Relaxed structures from a DFT study of a vacancy of O in HfO2 (Pca21)

They can include metastable forms and reference structures, such as a clean host or a free molecule. Learned potentials proposed many of the starting structures, and made any amorphous part.

A periodic cell (Hf48O95, charge +1, net moment 1 μB), relaxed in r2SCAN:
143
Lattice="-5.2462 -10.0603 5.0588 -5.2462 5.0301 -10.1176 5.2462 -5.0301 -10.1176" pbc="T T T"
Hf -0.151 -1.186 -17.712
O -1.431 -4.847 -16.424
O -1.381 0.181 -16.442
O -3.303 -2.867 -15.877
O -0.629 -2.178 -15.884
Hf -2.476 -6.22 -15.17
Hf -2.442 -1.17 -15.173
Hf 0.083 -3.896 -15.122
O -3.846 -5.23 -13.904
O -1.234 -4.852 -13.892
O -3.829 -0.2 -13.916
O -1.21 0.191 -13.911
O -1.924 -7.204 -13.35
O -4.547 -2.865 -13.354
O 0.726 -2.846 -13.408
O -1.904 -2.185 -13.37
O -4.546 -7.903 -13.35
Hf 2.455 -3.857 -12.652
Hf -2.792 -8.892 -12.65
Hf -5.423 -6.206 -12.645
Hf -0.169 -6.223 -12.627
Hf -2.808 -3.862 -12.637
Hf -0.163 -1.166 -12.647
Hf -2.791 1.173 -12.644
O -3.982 -10.313 -11.363
O -1.378 -9.84 -11.376
O -4.036 -5.232 -11.375
O 1.22 -5.223 -11.384
O -1.411 -4.839 -11.378
O 3.843 -4.836 -11.384
O -4.031 -0.197 -11.385
O -1.403 0.19 -11.387
O -3.317 -7.914 -10.823
O -5.946 -7.2 -10.821
O -0.693 -7.186 -10.811
O -3.331 -2.872 -10.831
O 1.919 -2.86 -10.844
O -5.956 -2.171 -10.829
O -0.698 -2.175 -10.842
O -3.315 2.151 -10.81
Hf -2.412 -11.145 -10.083
Hf -5.07 -8.889 -10.115
Hf 0.195 -8.876 -10.117
Hf -2.458 -6.202 -10.112
Hf 2.801 -6.198 -10.114
Hf -5.086 -3.861 -10.113
Hf 0.171 -3.866 -10.118
Hf -2.448 -1.192 -10.139
Hf -5.079 1.167 -10.118
O -1.22 -9.869 -8.861
O 1.41 -5.227 -8.853
O -1.219 -4.834 -8.851
O 4.031 -4.841 -8.853
O -3.837 -0.224 -8.864
O -1.218 0.192 -8.864
O -3.836 -10.236 -8.834
O -3.843 -5.22 -8.849
O -6.471 -4.833 -8.85
O -6.453 0.194 -8.837
O -1.922 -12.224 -8.314
O -4.553 -7.887 -8.297
O 0.702 -7.895 -8.29
O -7.175 -7.189 -8.288
O -1.924 -7.19 -8.292
O 3.339 -7.2 -8.291
O -4.553 -2.86 -8.296
O 0.705 -2.869 -8.299
O -7.162 -2.158 -8.281
O -1.918 -2.162 -8.307
O -4.516 2.149 -8.277
Hf -2.755 1.124 -7.678
Hf -0.165 -11.237 -7.574
Hf -2.8 -8.866 -7.567
Hf 2.452 -8.887 -7.583
Hf -5.417 -6.193 -7.584
Hf -0.168 -6.196 -7.586
Hf -8.041 -3.862 -7.593
Hf -2.796 -3.851 -7.592
Hf 2.462 -3.866 -7.586
Hf -5.414 -1.167 -7.57
Hf -0.162 -1.186 -7.587
O 1.209 -10.254 -6.315
O -4.032 -10.249 -6.316
O -1.409 -9.866 -6.326
O -9.271 -5.23 -6.324
O -4.024 -5.21 -6.319
O 1.227 -5.227 -6.323
O -6.648 -4.82 -6.319
O -1.403 -4.821 -6.319
O -4.025 -0.031 -6.322
O -1.428 0.209 -6.328
O -0.699 -12.228 -5.769
O -3.325 -7.886 -5.763
O -5.945 -7.187 -5.766
O -0.696 -7.19 -5.767
O -8.57 -2.873 -5.771
O 1.927 -2.87 -5.769
O -3.341 -2.82 -5.792
O -0.696 -2.154 -5.762
O -5.929 -2.136 -5.746
Hf 0.165 -13.926 -5.058
Hf -2.456 -11.232 -5.057
Hf -5.072 -8.881 -5.062
Hf 0.167 -8.884 -5.054
Hf -7.7 -6.2 -5.063
Hf -2.447 -6.192 -5.056
Hf -5.077 -3.854 -5.055
Hf 0.176 -3.858 -5.058
Hf -2.449 -1.162 -5.05
O -3.843 -10.254 -3.791
O -1.219 -9.864 -3.794
O -9.089 -5.227 -3.792
O -3.839 -5.221 -3.794
O -6.463 -4.841 -3.792
O -1.213 -4.835 -3.789
O -3.857 -0.201 -3.795
O -1.222 0.197 -3.794
O -1.924 -12.229 -3.241
O -4.557 -7.897 -3.236
O -7.179 -7.19 -3.235
O -1.929 -7.193 -3.238
O -4.546 -2.875 -3.228
O 0.699 -2.871 -3.234
O -1.926 -2.164 -3.243
Hf -2.798 -8.887 -2.527
Hf -5.42 -6.202 -2.532
Hf -0.173 -6.205 -2.527
Hf -2.787 -3.863 -2.527
Hf -0.168 -1.175 -2.53
O -4.039 -10.252 -1.262
O -1.416 -9.869 -1.261
O -4.029 -5.237 -1.258
O -1.405 -4.835 -1.254
O -3.35 -7.883 -0.708
O -6.045 -7.228 -0.729
O -3.315 -2.866 -0.708
O -0.691 -2.164 -0.704
Hf -2.457 -11.237 0.004
Hf -5.082 -8.889 -0.001
Hf -2.45 -6.204 0.009
O -3.85 -10.255 1.262
O -3.839 -5.223 1.272
O -4.547 -7.891 1.812

A periodic cell (Hf48O95), relaxed in r2SCAN:
143
Lattice="-5.2462 -10.0603 5.0588 -5.2462 5.0301 -10.1176 5.2462 -5.0301 -10.1176" pbc="T T T"
Hf -0.17 -1.172 -17.707
O -1.401 -4.835 -16.437
O -1.399 0.198 -16.441
O -0.695 -2.159 -15.881
Hf -2.453 -6.204 -15.172
Hf 0.174 -3.858 -15.177
Hf -2.451 -1.17 -15.173
O -3.845 -5.227 -13.91
O -1.221 -4.83 -13.91
O -3.843 -0.197 -13.909
O -1.222 0.2 -13.911
O -1.927 -7.192 -13.353
O -4.552 -2.871 -13.351
O 0.694 -2.867 -13.352
O -1.928 -2.161 -13.35
O -4.547 -7.91 -13.329
Hf -5.417 -6.206 -12.651
Hf -0.174 -6.197 -12.653
Hf -2.766 -8.91 -12.629
Hf -2.795 -3.859 -12.646
Hf 2.455 -3.846 -12.647
Hf -0.17 -1.17 -12.648
Hf -2.796 1.171 -12.646
O -4.014 -10.259 -11.381
O -4.026 -5.237 -11.379
O 1.214 -5.226 -11.379
O -1.406 -4.84 -11.378
O 3.843 -4.828 -11.381
O -4.037 -0.192 -11.381
O -1.409 0.196 -11.381
O -0.715 -7.223 -10.854
O -3.292 -7.927 -10.798
O -5.937 -7.19 -10.819
O -3.324 -2.872 -10.824
O 1.927 -2.868 -10.818
O -5.946 -2.165 -10.818
O -0.698 -2.165 -10.824
O -3.324 2.166 -10.825
Hf -2.467 -11.218 -10.16
Hf -5.074 -8.889 -10.117
Hf 0.189 -8.866 -10.104
Hf -2.455 -6.205 -10.114
Hf 2.798 -6.191 -10.118
Hf -5.076 -3.863 -10.115
Hf 0.17 -3.859 -10.116
Hf -2.453 -1.175 -10.117
Hf -5.084 1.171 -10.116
O -3.853 -10.254 -8.852
O -1.233 -9.863 -8.93
O -1.217 -4.84 -8.852
O 4.03 -4.834 -8.851
O -3.844 -0.199 -8.854
O -1.219 0.184 -8.854
O -3.841 -5.228 -8.849
O 1.406 -5.227 -8.848
O -6.464 -4.832 -8.838
O -6.463 0.193 -8.849
O -1.922 -12.216 -8.28
O -4.554 -7.891 -8.294
O 0.696 -7.898 -8.273
O -7.175 -7.189 -8.287
O -1.92 -7.194 -8.292
O 3.323 -7.193 -8.293
O -4.549 -2.87 -8.295
O 0.696 -2.871 -8.289
O -7.173 -2.165 -8.294
O -1.926 -2.167 -8.293
O -4.55 2.162 -8.3
Hf -0.18 -11.228 -7.611
Hf -2.803 -8.888 -7.602
Hf 2.458 -8.89 -7.579
Hf -5.419 -6.202 -7.576
Hf -0.171 -6.197 -7.577
Hf -8.04 -3.86 -7.576
Hf -2.796 -3.859 -7.585
Hf 2.454 -3.856 -7.587
Hf -5.416 -1.176 -7.586
Hf -0.169 -1.173 -7.586
Hf -2.798 1.164 -7.591
O -1.401 -9.859 -6.355
O -4.028 -10.255 -6.323
O 1.218 -10.258 -6.326
O -9.277 -5.223 -6.318
O -4.031 -5.223 -6.318
O 1.221 -5.223 -6.318
O -6.654 -4.833 -6.288
O -1.407 -4.834 -6.319
O -4.027 -0.205 -6.324
O -1.402 0.203 -6.322
O -0.69 -12.214 -5.764
O -3.321 -7.898 -5.768
O 1.931 -7.899 -5.757
O -5.943 -7.191 -5.756
O -0.695 -7.189 -5.755
O -8.567 -2.867 -5.759
O -3.325 -2.869 -5.763
O 1.929 -2.865 -5.763
O -5.944 -2.166 -5.764
O -0.699 -2.162 -5.765
O -3.324 2.151 -5.776
Hf -2.448 -11.228 -5.07
Hf -5.076 -8.889 -5.052
Hf 0.172 -8.891 -5.064
Hf -2.457 -6.203 -5.053
Hf 0.169 -3.856 -5.053
Hf -2.453 -1.17 -5.056
Hf 0.174 -13.91 -5.049
Hf -7.707 -6.214 -5.046
Hf -5.073 -3.856 -5.043
O -3.84 -10.265 -3.795
O -1.221 -9.865 -3.805
O -9.083 -5.227 -3.788
O -3.841 -5.224 -3.79
O -1.217 -4.834 -3.788
O -3.839 -0.189 -3.795
O -1.217 0.199 -3.794
O -6.463 -4.813 -3.713
O -1.924 -12.224 -3.24
O -4.558 -7.915 -3.225
O -7.171 -7.211 -3.249
O -1.931 -7.194 -3.233
O -4.537 -2.852 -3.245
O 0.699 -2.863 -3.237
O -1.923 -2.162 -3.237
Hf -2.799 -8.891 -2.532
Hf -5.435 -6.206 -2.505
Hf -0.175 -6.207 -2.527
Hf -2.799 -3.853 -2.529
Hf -0.17 -1.167 -2.527
O -4.028 -10.254 -1.26
O -1.406 -9.864 -1.262
O -4.08 -5.194 -1.264
O -1.425 -4.843 -1.26
O -3.332 -7.885 -0.715
O -5.952 -7.165 -0.69
O -3.309 -2.855 -0.706
O -0.696 -2.162 -0.709
Hf -2.451 -11.231 0.005
Hf -5.079 -8.883 0.001
Hf -2.457 -6.207 0.01
O -3.841 -10.249 1.266
O -3.838 -5.223 1.269
O -4.542 -7.893 1.821
